Relaxed structures: I4/mmm In(101) on Fm-3m Al(111)

3 cells of In(101) on 4 of Al(111), with [13-1] along [10-1]; the film is strained by −1.8% and −2.4% in the plane and +3.5% along its normal. The learned potential PET-MAD placed the film on the substrate, for up to three pairs of terminations. DFT then relaxed up to 6 Å on each side of the interface, with the rest of the substrate held and the rest of the film rigid, and the same atoms of each slab alone.

The interface (Al24In15), relaxed in r2SCAN+rVV10:
39
Lattice="5.6254 0 0 -2.8127 4.8717 0 0 0 38.4" pbc="T T F"
Al 1.405 0.803 6.611
Al 4.217 0.803 6.611
Al -0.002 3.239 6.611
Al 2.811 3.239 6.611
Al 0.002 1.62 8.93
Al 2.814 1.62 8.93
Al -1.405 4.056 8.93
Al 1.408 4.056 8.93
Al 0 0 11.226
Al 2.813 0 11.226
Al -1.406 2.436 11.226
Al 1.406 2.436 11.226
Al 1.406 0.812 13.523
Al 4.219 0.812 13.523
Al 0 3.248 13.523
Al 2.813 3.248 13.523
Al -0.009 1.628 15.826
Al 2.803 1.631 15.824
Al -1.408 4.061 15.83
Al 1.395 4.06 15.824
Al 2.792 0.017 18.142
Al 5.602 0.014 18.131
Al 4.186 2.445 18.141
Al 1.387 2.444 18.151
In 2.747 1.649 20.744
In -0.066 3.275 20.728
In 5.562 0.031 20.988
In 4.414 1.838 23.604
In 1.627 0.202 23.682
In 1.585 3.43 23.652
In 3.431 0.251 26.444
In 0.618 1.874 26.444
In 3.431 3.498 26.444
In 5.318 0.225 29.192
In 2.506 1.849 29.192
In -0.307 3.473 29.192
In 1.58 0.218 31.958
In 4.393 1.842 31.958
In 1.58 3.466 31.958

The strained slab of I4/mmm In(101) alone (In15), relaxed in r2SCAN+rVV10:
15
Lattice="5.6254 0 0 -2.8127 4.8717 0 0 0 25.6" pbc="T T F"
In 5.312 0.213 7.154
In 2.5 1.837 7.157
In -0.313 3.461 7.157
In 1.534 0.199 9.975
In 4.347 1.823 9.976
In 1.535 3.448 9.974
In 3.405 0.236 12.791
In 0.593 1.86 12.791
In 3.405 3.484 12.791
In 5.293 0.21 15.539
In 2.48 1.834 15.539
In -0.333 3.458 15.539
In 1.555 0.203 18.305
In 4.368 1.827 18.305
In 1.555 3.451 18.305
